Relaxed crystal structures

Sc3RuC4 (Immm), relaxed in PBE:
{"group": "Immm", "cell": {"a": 3.324, "b": 4.5, "c": 12.401}, "sites": [["Sc", "2a", 0, 0, 0], ["Sc", "4j", 0.5, 0, 0.3104], ["Ru", "2c", 0.5, 0.5, 0], ["C", "8l", 0, 0.3412, 0.3711]]}

ScB2C (Pbam), relaxed in PBE:
{"group": "Pbam", "cell": {"a": 6.7, "b": 6.578, "c": 3.384}, "sites": [["Sc", "4g", 0.3072, 0.8105, 0], ["B", "4h", 0.0923, 0.5953, 0.5], ["B", "4h", 0.0325, 0.847, 0.5], ["C", "4h", 0.3205, 0.5406, 0.5]]}

ScC (Fm-3m), relaxed in PBE:
{"group": "Fm-3m", "cell": {"a": 4.681}, "sites": [["Sc", "4a", 0, 0, 0], ["C", "4b", 0.5, 0.5, 0.5]]}

Sc2Be3C3 (P63/mmc), relaxed in PBE:
{"group": "P6_3/mmc", "cell": {"a": 3.206, "c": 17.197}, "sites": [["Sc", "4e", 0, 0, 0.1446], ["Be", "2d", "1/3", "2/3", 0.75], ["Be", "4f", "1/3", "2/3", 0.0371], ["C", "2c", "1/3", "2/3", 0.25], ["C", "4f", "1/3", "2/3", 0.9283]]}

Sc4B5C3 (Pmm2), relaxed in PBE:
{"group": "Pmm2", "cell": {"a": 2.975, "b": 7.186, "c": 5.159}, "sites": [["Sc", "2g", 0, 0.2516, 0], ["Sc", "2h", 0.5, 0.2509, 0.4981], ["B", "1a", 0, 0, 0.3324], ["B", "1c", 0.5, 0, 0.8317], ["C", "1a", 0, 0, 0.6656], ["C", "1c", 0.5, 0, 0.1656], ["B", "1d", 0.5, 0.5, 0.1712], ["C", "1b", 0, 0.5, 0.3352], ["B", "1b", 0, 0.5, 0.6585], ["B", "1d", 0.5, 0.5, 0.83]]}

Sc5B6C6 (P-31m), relaxed in PBE:
{"group": "P-31m", "cell": {"a": 4.966, "c": 7.356}, "sites": [["Sc", "2c", "1/3", "2/3", 0], ["Sc", "1b", 0, 0, 0.5], ["Sc", "2d", "1/3", "2/3", 0.5], ["B", "6k", 0.3287, 0, 0.2471], ["C", "6k", 0.6651, 0, 0.2478]]}
